Relaxed crystal structures

Lu2HfO5 (Cm), relaxed in r2SCAN:
{"group": "Cm", "cell": {"a": 6.284, "b": 10.616, "c": 6.48, "beta": 108.09}, "sites": [["Lu", "2a", 0.019, 0, 0.981], ["Lu", "4b", 0.9873, 0.3466, 0.98], ["Lu", "2a", 0.5087, 0, 0.4766], ["Hf", "4b", 0.5118, 0.3328, 0.5143], ["O", "2a", 0.3732, 0, 0.1341], ["O", "2a", 0.0454, 0, 0.3258], ["O", "4b", 0.1433, 0.3042, 0.329], ["O", "2a", 0.8768, 0, 0.6144], ["O", "4b", 0.8703, 0.3421, 0.6079], ["O", "2a", 0.6643, 0, 0.91], ["O", "4b", 0.6206, 0.3234, 0.8665]]}
